Relaxed structures: amorphous SiO2/HfO2 with an oxide layer of 50% Al and 50% Pa

Each slab has the added oxide between SiO2 below and HfO2 above. Learned potentials melted, quenched and relaxed it. DFT then relaxed only its middle, for up to 12 steps.

A slab (Al4Hf24O112Pa4Si24), relaxed in r2SCAN:
168
Lattice="10.5 0 0 0 10.5 0 0 0 29" pbc="T T F"
O 7.656 1.917 5.342
O 2.867 2.865 5.307
O 5.545 3.432 5.273
O 0.218 3.483 5.268
O 0.972 0.906 5.405
O 0.403 8.743 5.462
O 8.999 10.304 5.461
O 10.279 6.094 5.579
O 8.203 4.44 5.678
Si 1.363 2.436 5.795
Si 7.058 3.302 5.89
Si 9.795 4.607 6.029
O 2.228 7.192 5.991
Si 0.024 10.211 5.983
Si 7.805 0.562 6.207
Si 4.264 2.882 6.153
Si 0.621 7.326 6.202
O 6.435 10.212 6.202
O 4.045 9.175 6.452
O 4.459 1.349 6.681
Si 3.308 7.849 7
Si 5.028 10.358 6.985
O 4.31 6.599 7.29
O 1.403 2.57 7.417
O 4.238 3.925 7.41
O 6.815 3.069 7.461
O 10.083 4.404 7.64
O 0.079 10.281 7.621
O 8.265 0.832 7.752
O 2.075 5.135 7.822
O 0.199 7.421 7.786
Si 3.682 5.298 8.044
Si 1.043 3.939 8.217
O 2.537 8.238 8.389
O 5.268 10.115 8.564
Si 9.358 0.05 8.673
Si 6.365 3.155 9.011
Si 1.065 8.131 9.013
O 6.218 4.741 9.317
O 8.895 9.119 9.254
O 5.022 2.38 9.51
O 3.812 5.687 9.621
O 7.742 6.759 9.625
O 9.761 1.216 9.687
O 0.948 3.379 9.748
O 0.928 9.629 9.703
O 7.59 2.702 9.954
Si 5.353 9.594 10.097
O 3.084 0.666 10.279
O 0.988 7.184 10.324
Si 8.156 8.158 10.297
O 4.376 8.323 10.261
Si 6.871 5.661 10.454
Si 0.141 2.217 10.593
O 6.791 9.002 10.665
Si 4.351 1.603 10.799
Si 4.206 6.776 10.763
Si 1.778 10.379 10.875
O 5.343 0.342 11.128
O 5.689 6.364 11.328
Si 8.062 3.196 11.423
O 1 1.173 11.489
O 7.803 4.839 11.509
O 9.659 3.035 11.568
Si 1.605 7.512 11.829
O 8.687 7.912 11.789
O 3.066 6.771 11.895
O 1.949 9.134 11.906
O 4.132 2.598 12.041
O 7.26 2.429 12.524
O 0.606 6.842 12.888
Hf 7.237 8.901 12.953
O 8.074 10.471 13.477
O 5.354 9.126 13.562
Al 7.409 1.492 13.949
O 3.203 0.704 13.964
Pa 9.378 6.075 13.959
Pa 4.214 2.972 14.251
O 10.016 4.208 14.343
O 7.817 7.638 14.367
O 6.212 3.758 14.52
O 3.821 4.965 14.476
O 1.649 9.024 14.537
O 0.529 1.065 14.613
O 5.76 1.194 14.629
Si 1.82 0.138 14.694
O 8.364 2.215 15.258
Pa 4.755 9.908 15.346
O 10.231 6.991 15.492
Hf 10.433 2.695 15.69
Al 3.965 6.163 15.744
O 5.206 7.419 15.737
O 1.998 3.095 15.785
Al 1.168 7.933 15.818
O 7.781 5.59 15.895
O 2.532 0.153 16.17
O 2.38 6.729 16.267
O 6.728 9.553 16.259
O 4.705 2.985 16.41
Pa 7.073 3.564 16.402
Hf 7.172 7.443 16.44
O 9.895 4.011 17.176
O 9.726 1.12 17.302
O 0.9 8.883 17.276
O 4.54 0.389 17.377
O 4.122 5.319 17.394
Hf 2.947 3.248 17.51
O 8.671 8.444 17.54
Hf 8.056 10.415 17.691
O 6.948 1.681 17.82
O 3.541 8.3 17.906
Al 2.674 6.476 18.125
Hf 2.49 10.06 18.067
O 6.93 4.344 18.322
O 6.248 6.971 18.311
O 1.938 1.712 18.374
O 1.897 4.653 18.43
Hf 10.402 4.951 18.938
O 1.122 6.852 18.898
Hf 5.391 1.185 18.992
Hf 10.286 8.342 18.958
Hf 0.072 1.331 19.122
Hf 5.314 5.09 19.067
Hf 5.126 8.422 19.136
O 6.509 9.936 19.065
O 4.407 3.136 19.254
O 9.235 6.551 19.539
O 1.09 10.016 19.48
O 9.118 10.263 19.484
O 9.672 3.119 19.628
O 3.945 6.593 19.623
O 3.962 10.195 19.644
O 5.199 1.376 21.209
O 10.45 1.377 21.211
O 5.201 4.878 21.212
O 10.451 4.877 21.212
O 5.201 8.376 21.212
O 10.451 8.376 21.211
O 2.672 1.375 21.406
O 7.923 1.374 21.405
O 2.672 4.873 21.407
O 7.923 4.873 21.407
O 2.673 8.372 21.407
O 7.922 8.373 21.407
Hf 3.786 3.123 21.695
Hf 9.038 3.123 21.695
Hf 3.787 6.623 21.696
Hf 9.037 6.624 21.695
Hf 3.786 10.124 21.694
Hf 9.036 10.124 21.694
Hf 1.2 1.372 22.795
Hf 6.45 1.372 22.795
Hf 1.2 4.872 22.797
Hf 6.451 4.872 22.797
Hf 1.201 8.37 22.797
Hf 6.45 8.371 22.795
O 2.346 3.122 23.221
O 5.155 3.126 23.167
O 7.596 3.122 23.219
O 10.404 3.126 23.169
O 2.345 6.62 23.219
O 5.154 6.626 23.17
O 7.595 6.621 23.219
O 10.404 6.627 23.171
O 2.346 10.122 23.217
O 5.154 10.127 23.168
O 7.596 10.122 23.218
O 10.405 10.126 23.168

A slab (Al4Hf24O112Pa4Si24), relaxed in r2SCAN:
168
Lattice="10.5 0 0 0 10.5 0 0 0 29" pbc="T T F"
O 1.528 5.65 5.231
O 10.086 7.745 5.33
O 2.357 2.89 5.432
O 7.409 8.107 5.418
O 4.692 8.739 5.371
O 2.846 0.21 5.479
O 0.362 1.265 5.506
O 3.949 4.829 5.855
Si 0.961 7.053 5.912
O 2.122 8.178 5.85
O 8.904 10.155 5.899
Si 1.901 1.433 5.994
Si 2.369 4.428 5.985
O 8.444 2.309 6.131
O 6.804 4.389 6.144
Si 8.849 8.543 6.051
Si 3.306 9.261 6.078
Si 5.981 8.136 6.182
Si 9.491 1.085 6.351
Si 5.364 5.053 6.625
O 5.612 6.641 6.665
Si 8.04 3.655 6.954
O 9.398 4.539 7.206
O 1.598 4.3 7.441
O 0.579 6.617 7.429
O 6.166 9.104 7.489
O 1.927 1.31 7.627
O 8.875 8.168 7.625
O 3.611 9.394 7.677
O 9.86 1.13 7.938
Si 0.256 5.11 7.944
O 5.057 4.369 8.056
O 7.438 3.297 8.432
Si 4.966 9.235 8.568
Si 0.757 1.27 8.743
Si 10.114 7.499 8.92
Si 6.048 3.749 9.179
O 10.155 5.81 9.306
O 5.349 0.082 9.425
O 1.182 7.939 9.491
O 5.051 7.969 9.556
O 0.8 2.607 9.68
O 0.291 0.047 9.765
O 5.131 2.662 9.968
O 7.863 10.37 9.972
O 9.327 8.291 10.106
O 6.552 4.846 10.204
Si 9.354 9.891 10.369
Si 6.409 0.116 10.698
Si 1.717 7.962 11.056
Si 1.24 2.879 11.231
O 2.796 3.212 11.19
Si 4.91 7.958 11.198
O 3.297 7.69 11.255
Si 4.306 2.599 11.378
O 5.612 9.442 11.611
O 8.804 5.835 11.7
O 6.751 1.211 11.827
O 0.891 6.781 11.826
O 0.371 4.11 11.91
O 5.867 6.891 11.917
O 1.534 9.388 11.857
O 4.145 1.151 12.021
Hf 6.967 5.203 12.036
O 9.545 10.188 11.959
O 0.83 1.595 12.163
Si 10.306 5.676 12.225
O 5.047 3.795 12.267
Si 0.539 10.479 12.526
O 7.923 3.387 13.027
Al 4.523 10.338 13.216
O 4.481 8.552 13.537
Al 6.904 1.537 13.566
Si 5.063 4.022 13.926
O 10.07 5.63 13.856
Pa 9.688 3.029 14.028
O 6.062 5.311 13.965
O 8.067 8.09 14.002
O 0.504 10.428 14.132
O 5.952 0.123 14.343
O 3.368 0.407 14.436
O 5.637 2.569 14.363
O 8.448 1.165 14.458
O 3.696 4.422 14.595
Al 9.144 6.896 14.744
Pa 5.935 7.708 14.687
O 0.905 2.668 14.895
Hf 1.832 0.891 15.537
O 7.904 6.031 15.648
Pa 8.99 9.851 15.789
O 9.066 3.695 15.892
O 1.934 6.038 15.872
O 10.053 7.908 15.894
Hf 4.891 1.147 16.032
O 4.607 7.889 16.219
O 3.199 2.338 16.252
O 7.144 8.712 16.283
Hf 3.041 4.392 16.486
O 0.077 0.345 16.686
Si 8.448 4.932 16.693
O 6.088 2.32 16.855
O 2.653 10.307 17.003
Hf 0.913 6.585 17.357
O 4.668 4.758 17.642
O 9.523 5.72 17.649
O 1.364 4.401 17.736
O 5.116 10.247 17.705
O 7.42 4.444 17.834
O 8.216 10.316 17.805
Hf 3.467 8.597 17.885
O 1.264 8.507 18.089
Al 5.954 3.349 18.316
O 2.815 6.661 18.342
Hf 6.701 8.784 18.312
Pa 1.032 0.036 18.945
O 4.436 2.551 18.917
O 5.07 7.683 18.927
O 2.036 1.782 19.045
O 7.885 7.404 19.009
O 10.016 1.932 19.214
O 6.76 2.065 19.416
Hf 1.072 3.491 19.442
Hf 4.334 5.765 19.395
Hf 4.858 0.832 19.511
Hf 8.336 0.925 19.543
Hf 8.17 5.556 19.473
O 3.162 9.841 19.697
O 6.248 4.803 19.903
O 2.818 4.522 20.026
O 9.879 4.563 20.003
O 9.82 9.876 19.987
O 6.538 9.992 19.955
O 1.138 0.636 21.613
O 4.639 0.635 21.614
O 8.141 0.637 21.614
O 1.141 5.884 21.612
O 4.64 5.885 21.609
O 8.139 5.887 21.612
O 1.144 3.358 21.808
O 4.642 3.358 21.809
O 8.142 3.36 21.807
O 1.146 8.61 21.81
O 4.642 8.608 21.81
O 8.142 8.61 21.808
Hf 2.893 4.473 22.096
Hf 6.392 4.473 22.095
Hf 9.893 4.473 22.094
Hf 2.895 9.723 22.099
Hf 6.392 9.724 22.099
Hf 9.894 9.723 22.097
Hf 1.143 1.887 23.197
Hf 4.642 1.888 23.199
Hf 8.143 1.888 23.197
Hf 1.143 7.137 23.196
Hf 4.642 7.136 23.196
Hf 8.141 7.137 23.196
O 2.89 0.595 23.569
O 6.392 0.595 23.569
O 9.893 0.591 23.569
O 2.893 3.036 23.626
O 6.393 3.035 23.623
O 9.892 3.033 23.62
O 2.894 5.844 23.566
O 6.391 5.844 23.566
O 9.891 5.841 23.567
O 2.893 8.285 23.628
O 6.392 8.284 23.625
O 9.893 8.281 23.62

A slab (Al4Hf24O112Pa4Si24), relaxed in r2SCAN:
168
Lattice="10.5 0 0 0 10.5 0 0 0 29" pbc="T T F"
O 2.196 9.582 5.142
O 3.457 1.497 5.282
O 4.907 9.695 5.301
O 2.229 6.995 5.427
O 3.56 4.339 5.524
O 10.252 8.343 5.658
Si 3.481 10.419 5.713
Si 1.383 8.343 5.861
O 7.583 8.795 5.912
Si 3.714 2.834 6.211
Si 2.72 5.62 6.191
O 10.402 2.577 6.422
Si 6.082 9.27 6.377
O 9.355 0.16 6.497
O 1.267 4.969 6.512
Si 9.071 9.065 6.568
O 5.261 2.635 6.732
O 6.335 0.138 7.193
Si 0.986 3.529 7.186
O 5.471 8.047 7.241
Si 9.438 1.567 7.278
O 2.467 2.821 7.308
O 7.912 2.169 7.431
O 3.667 6.087 7.437
O 3.37 10.364 7.353
Si 6.341 1.71 7.548
O 1.453 8.596 7.467
Si 4.519 7.212 8.25
O 9.073 8.654 8.157
Si 2.511 9.425 8.371
O 0.241 3.894 8.559
O 10.253 1.353 8.672
O 9.43 6.233 8.898
O 3.45 8.221 8.961
O 5.694 1.624 9.051
Si 9.063 7.683 9.424
O 1.862 10.437 9.426
Si 10.118 4.941 9.618
O 5.352 6.813 9.566
Si 0.643 0.852 9.955
O 7.606 7.777 10.009
O 5.741 9.551 10.09
Si 5.591 0.65 10.336
Si 6.11 7.991 10.441
O 8.949 4.243 10.486
O 0.857 5.433 10.562
O 10.05 8.124 10.617
O 1.002 2.12 10.937
O 4.194 0.85 11.178
O 0.005 10.493 11.158
O 6.779 1.289 11.253
O 2.831 4.099 11.841
Si 9.794 9.187 11.799
Si 1.458 4.936 11.979
O 5.949 7.675 12.004
O 8.29 9.829 11.972
O 9.078 2.018 12.224
Si 7.923 0.863 12.281
O 8.609 6.508 12.268
Si 0.196 2.31 12.355
O 5.53 5.095 12.448
Pa 8.341 4.711 12.515
O 0.233 3.933 12.558
Si 4.203 0.771 12.803
Al 4.221 3.956 12.845
O 1.556 6.079 13.089
Si 5.479 6.597 13.098
O 4.836 2.283 13.237
O 10.286 8.834 13.274
O 5.139 10.086 13.308
O 2.838 0.718 13.616
O 4.105 7.092 13.709
O 7.329 0.94 13.796
O 0.614 1.731 13.796
O 7.135 3.525 13.991
Al 2.771 6.169 14.288
O 3.617 4.505 14.413
O 6.582 6.431 14.375
Al 6.131 2.165 14.502
Al 6.376 10.08 14.504
O 9.056 5.011 14.588
O 7.545 8.823 14.63
Si 1.739 1.042 14.767
O 1.125 10.167 15.331
Pa 10.016 8.836 15.412
Si 7.023 7.565 15.5
O 5.81 0.736 15.709
O 0.873 7.385 15.789
O 5.523 3.125 15.894
Pa 7.716 4.413 15.945
O 2.246 1.871 16.082
O 8.774 2.556 16.091
O 2.864 6.131 16.053
O 8.372 7.058 16.291
Hf 4.072 4.52 16.405
O 5.792 8.069 16.396
O 8.889 10.276 16.506
O 5.712 5.508 16.87
Hf 5.459 1.612 17.501
Hf 1.878 7.077 17.564
Pa 8.992 1.467 17.808
O 0.492 0.429 17.933
O 3.849 3.134 17.934
O 8.462 4.939 17.888
O 7.026 2.889 18.011
O 0.087 8.301 17.958
O 3.517 8.303 17.976
O 0.302 2.93 18.096
Hf 5.261 7.117 18.131
Hf 2.006 1.74 18.192
O 3.897 0.602 18.302
O 6.719 0.297 18.381
O 3.452 5.739 18.377
O 0.583 5.814 18.485
Hf 9.131 6.839 18.485
O 7.245 7.667 18.559
O 9.008 0.18 19.593
Hf 0.078 4.222 19.612
Hf 7.313 4.249 19.591
O 5.701 5.552 19.571
Hf 7.344 9.377 19.608
Hf 0.297 9.635 19.553
Hf 3.514 9.561 19.582
Hf 4.001 4.274 19.672
O 1.957 0.397 19.871
O 8.962 2.959 20.035
O 2.061 3.313 19.97
O 1.928 8.283 20.028
O 5.363 8.584 19.959
O 5.521 3.015 20.124
O 8.965 5.568 20.093
O 9.129 8.252 20.086
O 0.247 4.208 21.731
O 3.746 4.207 21.733
O 7.249 4.209 21.732
O 0.247 9.457 21.714
O 3.744 9.456 21.713
O 7.246 9.456 21.715
O 0.249 1.685 21.922
O 3.751 1.683 21.922
O 7.25 1.685 21.924
O 0.247 6.93 21.914
O 3.749 6.931 21.916
O 7.248 6.93 21.915
Hf 2 2.799 22.218
Hf 5.5 2.799 22.219
Hf 8.999 2.801 22.218
Hf 1.998 8.048 22.198
Hf 5.499 8.047 22.198
Hf 8.999 8.046 22.198
Hf 0.249 0.21 23.301
Hf 3.749 0.209 23.301
Hf 7.25 0.21 23.302
Hf 0.248 5.466 23.311
Hf 3.748 5.467 23.312
Hf 7.248 5.467 23.312
O 2 1.36 23.738
O 5.501 1.36 23.74
O 8.999 1.359 23.74
O 1.996 4.175 23.687
O 5.498 4.175 23.686
O 8.997 4.175 23.687
O 1.997 6.616 23.731
O 5.498 6.617 23.733
O 8.998 6.616 23.733
O 2 9.422 23.666
O 5.497 9.421 23.665
O 9.001 9.42 23.666

A slab (Al4Hf24O112Pa4Si24), relaxed in r2SCAN:
168
Lattice="10.5 0 0 0 10.5 0 0 0 29" pbc="T T F"
O 2.8 1.732 5.111
O 3.78 4.45 5.204
O 2.109 9.531 5.343
O 5.702 6.305 5.459
O 2.849 6.98 5.536
Si 3.501 2.99 5.893
Si 4.111 5.93 5.855
O 8.087 7.658 5.929
Si 2.239 0.499 6.041
O 0.204 7.961 6.241
Si 1.842 8.138 6.185
O 8.111 5.045 6.332
Si 7.133 6.383 6.331
O 4.866 2.257 6.383
O 9.102 10.183 6.446
O 0.777 1.049 6.468
Si 9.228 8.556 6.699
O 8.94 2.442 6.756
Si 9.775 1.052 7.056
O 2.535 3.349 7.158
O 3.264 0.193 7.323
Si 8.142 3.76 7.357
O 4.159 5.885 7.479
O 6.579 3.515 7.635
O 2.259 8.384 7.754
Si 5.511 2.351 7.857
O 6.653 6.576 7.873
O 4.837 8.443 7.887
Si 3.508 9.333 8.217
Si 5.133 6.892 8.322
O 8.918 8.432 8.289
O 6.283 1.079 8.503
O 9.939 0.973 8.675
Si 2.794 3.078 8.727
O 4.367 2.756 8.926
O 8.663 4.085 8.868
O 1.841 1.872 9.22
O 2.421 4.305 9.781
Si 8.533 8.649 9.82
O 3.59 9.706 9.763
Si 0.42 1.475 9.892
O 5 6.669 9.904
Si 6.911 0.863 9.997
O 7.969 10.142 10.056
Si 8.705 3.413 10.335
O 7.354 7.694 10.444
O 7.594 2.23 10.469
O 10.175 2.763 10.541
O 9.898 8.214 10.559
O 5.653 0.52 10.949
O 0.694 0.377 11.046
O 0.749 5.905 11.11
Si 5.899 7.358 11.062
Si 4.418 10.01 11.128
Si 1.978 4.814 11.271
O 8.394 4.578 11.352
Si 0.029 7.235 11.675
O 5.053 8.592 11.667
O 3.221 5.714 11.977
O 3.339 0.086 12.146
O 1.659 3.667 12.343
O 6.188 6.324 12.304
Al 7.901 5.719 12.479
O 1.055 8.123 12.556
O 9.23 6.931 12.668
Pa 1.423 10.225 12.952
O 4.862 3.754 13.376
O 9.657 10.214 13.446
Pa 4.242 5.704 13.741
O 0.932 1.554 14.013
O 8.985 2.535 14.094
Al 1.368 3.366 14.054
O 7.92 5.064 14.056
O 7.072 8.618 14.288
O 2.567 4.831 14.569
Pa 9.104 8.469 14.612
O 3.02 9.629 14.591
Al 9.639 1.065 14.704
Si 5.08 2.847 14.705
Si 8.968 4.008 14.665
O 0.042 4.511 14.68
O 3.909 1.736 14.849
O 6.536 2.35 15.048
O 0.552 8.99 15.157
Si 3.574 0.28 15.548
O 5.08 6.929 15.527
O 8.545 10.368 15.747
O 5.077 4.116 15.88
O 1.641 3.082 15.98
Hf 6.207 8.516 16.08
O 8.448 4.074 16.236
O 8.009 7.461 16.326
O 4.976 10.287 16.28
Hf 1.324 5.125 16.431
O 2.611 6.672 16.437
O 10.434 6.696 16.431
O 2.256 0.568 16.521
O 10.236 1.398 16.488
Al 6.786 3.413 16.471
Hf 1.532 8.346 16.809
Si 1.274 1.805 16.894
Hf 8.738 5.888 17.463
Pa 4.642 5.789 17.599
Hf 8.856 0.327 17.722
O 6.606 2.096 17.651
O 3.208 9.001 17.717
O 2.957 4.481 17.822
O 6.782 4.74 17.865
O 10.322 9.45 17.861
O 7.037 9.751 17.903
O 10.372 4.698 17.957
O 6.018 7.441 17.955
Hf 5.293 0.569 18.384
O 3.716 1.667 18.44
O 1.213 2.227 18.473
O 1.341 7.413 18.759
O 8.876 1.935 18.987
O 8.642 7.142 19.097
O 3.98 6.608 19.33
Hf 3.17 3.244 19.446
Hf 6.88 3.124 19.477
Hf 10.266 3.362 19.491
Hf 3.108 8.379 19.544
Hf 6.973 8.422 19.489
Hf 10.337 8.411 19.591
O 5.007 4.118 19.804
O 5.94 1.462 19.947
O 5.073 9.396 19.853
O 8.528 4.318 20.046
O 8.584 9.617 19.979
O 1.524 4.215 20.141
O 1.498 9.549 20.133
O 3.312 3.119 21.685
O 6.812 3.118 21.687
O 10.312 3.12 21.689
O 3.313 8.367 21.686
O 6.812 8.368 21.687
O 10.311 8.369 21.685
O 3.312 0.395 21.881
O 6.813 0.396 21.883
O 10.312 0.396 21.883
O 3.312 5.645 21.883
O 6.814 5.645 21.883
O 10.313 5.647 21.879
Hf 1.562 4.533 22.171
Hf 5.062 4.533 22.171
Hf 8.563 4.532 22.17
Hf 1.561 9.783 22.168
Hf 5.062 9.782 22.17
Hf 8.561 9.784 22.17
Hf 3.312 1.868 23.269
Hf 6.812 1.87 23.271
Hf 10.313 1.869 23.271
Hf 3.313 7.119 23.27
Hf 6.814 7.117 23.27
Hf 10.313 7.118 23.269
O 1.565 3.163 23.643
O 5.058 3.163 23.644
O 8.559 3.165 23.645
O 1.56 8.413 23.641
O 5.062 8.413 23.643
O 8.561 8.413 23.643
O 1.561 0.722 23.693
O 5.062 0.722 23.695
O 8.563 0.724 23.695
O 1.561 5.972 23.695
O 5.063 5.972 23.695
O 8.565 5.972 23.695

A slab (Al4Hf24O112Pa4Si24), relaxed in r2SCAN:
168
Lattice="10.5 0 0 0 10.5 0 0 0 29" pbc="T T F"
O 2.996 5.014 5.028
O 5.366 3.873 5.429
O 5.246 6.572 5.369
Si 4.455 5.193 5.731
O 0.257 4.085 5.993
O 7.318 8.254 5.964
Si 1.819 4.564 6.096
O 7.016 1.911 6.168
O 10.146 8.079 6.318
O 3.101 0.407 6.549
Si 5.887 7.631 6.454
O 2.465 3.141 6.617
Si 5.922 2.995 6.689
O 4.772 8.794 6.707
O 1.563 6.036 6.759
Si 8.675 8.676 6.801
O 8.685 10.321 6.85
O 2.119 8.527 7.136
Si 8.118 1.306 7.202
Si 0.922 7.451 7.198
Si 3.167 1.871 7.297
O 9.255 2.443 7.313
Si 3.418 9.474 7.282
O 4.739 2.2 7.445
Si 10.026 3.853 7.446
O 4.248 5.209 7.389
O 6.521 4.073 7.78
O 9.201 5.213 7.846
O 6.17 6.789 7.827
O 8.483 7.932 8.227
Si 5.619 5.339 8.299
O 7.323 1.287 8.617
O 0.644 3.569 8.6
Si 9.276 6.598 8.745
O 0.328 7.123 8.692
O 2.486 1.594 8.753
O 3.622 9.763 8.885
Si 2.732 0.283 9.731
O 5.167 5.202 9.793
Si 7.063 1.777 10.158
Si 0.512 3.22 10.155
O 1.269 10.228 10.169
O 8.983 6.461 10.339
O 10.241 1.79 10.37
O 7.505 3.273 10.628
O 5.519 1.727 10.671
O 1.941 3.191 10.904
O 10.165 4.31 10.913
O 3.49 0.374 11.146
O 7.843 0.727 11.084
Si 0.372 0.566 11.217
Si 5.148 5.702 11.3
O 6.263 6.831 11.497
Si 9.527 5.591 11.619
O 3.721 6.373 11.659
Si 4.549 1.307 11.9
O 9.87 10.004 11.973
Si 7.167 3.893 12.13
O 7.327 8.928 12.062
O 5.63 4.455 12.191
Si 8.248 10.203 12.218
O 1.247 1.244 12.43
O 8.227 5.067 12.421
Si 2.09 2.688 12.451
O 3.679 2.466 12.624
O 0.092 6.179 12.695
O 2.388 8.586 12.676
Si 6.488 7.763 12.787
Si 3.458 7.405 12.896
O 5.321 0.625 13.173
O 7.242 2.825 13.295
O 4.92 8.096 13.311
O 1.555 3.732 13.528
O 7.963 0.225 13.722
Al 1.226 5.413 13.811
Al 6.681 1.412 13.996
O 2.774 6.395 13.998
O 7.343 7.243 14.015
Pa 1.141 9.46 14.248
O 2.701 0.385 14.617
O 10.34 0.371 14.572
Pa 4.341 10.151 15.45
O 1.047 5.716 15.542
O 2.856 8.468 15.496
O 6.479 1.091 15.701
Al 2.575 6.678 15.93
Hf 7.625 6.697 15.912
Pa 8.672 0.015 16.046
O 6.092 5.494 15.979
O 0.209 8.896 16.074
O 5.545 8.806 16.239
O 4.141 2.02 16.266
O 9.065 5.489 16.286
O 3.528 5.211 16.401
O 8.155 8.61 16.387
O 9.383 1.809 16.599
Al 3.174 3.474 16.567
O 1.614 3.305 17.332
Hf 0.207 5.354 17.378
O 1.776 7.079 17.577
Hf 5.284 5.392 17.697
O 1.59 0.144 17.917
O 4.338 10.42 17.92
O 6.942 10.491 17.947
Pa 5.605 1.861 18.02
O 4.157 3.608 18.12
O 6.877 6.842 18.125
O 4.317 7.162 18.075
Hf 0.478 8.766 18.118
O 9.611 10.39 18.132
Hf 0.285 1.815 18.161
O 9.859 3.716 18.336
O 6.703 3.871 18.291
O 9.848 7.035 18.255
Hf 5.618 8.739 18.376
O 1.635 5.27 19.394
Hf 2.905 0.086 19.494
Hf 8.29 3.497 19.526
Hf 2.864 6.961 19.476
Hf 8.187 0.019 19.592
O 7.02 1.772 19.649
Hf 2.766 3.651 19.619
Hf 8.339 7.186 19.556
O 1.817 8.745 19.648
O 1.736 1.915 19.704
O 7.032 8.808 19.825
O 4.289 1.725 19.904
O 9.517 1.76 19.936
O 4.193 5.332 20.019
O 9.562 8.83 20.024
O 4.308 8.889 20
O 8.886 5.331 20.1
O 3.044 0.079 21.673
O 8.295 0.079 21.662
O 3.046 3.558 21.671
O 8.296 3.556 21.663
O 3.058 7.067 21.668
O 8.309 7.068 21.659
O 0.325 0.07 21.869
O 5.573 0.069 21.868
O 0.326 3.563 21.869
O 5.574 3.563 21.868
O 0.336 7.066 21.859
O 5.584 7.067 21.856
Hf 4.469 5.316 22.15
Hf 9.722 5.314 22.145
Hf 9.721 8.816 22.144
Hf 4.457 1.817 22.159
Hf 9.709 1.815 22.152
Hf 4.469 8.817 22.152
Hf 7.059 7.066 23.244
Hf 1.799 0.067 23.26
Hf 7.052 0.068 23.251
Hf 1.801 3.562 23.259
Hf 7.052 3.563 23.252
Hf 1.807 7.065 23.253
O 3.095 1.818 23.64
O 8.346 1.817 23.631
O 3.103 5.315 23.623
O 8.354 5.315 23.614
O 3.103 8.818 23.624
O 8.354 8.819 23.613
O 0.651 1.815 23.682
O 5.904 1.817 23.68
O 0.662 5.319 23.676
O 5.914 5.32 23.672
O 0.661 8.813 23.675
O 5.915 8.814 23.674
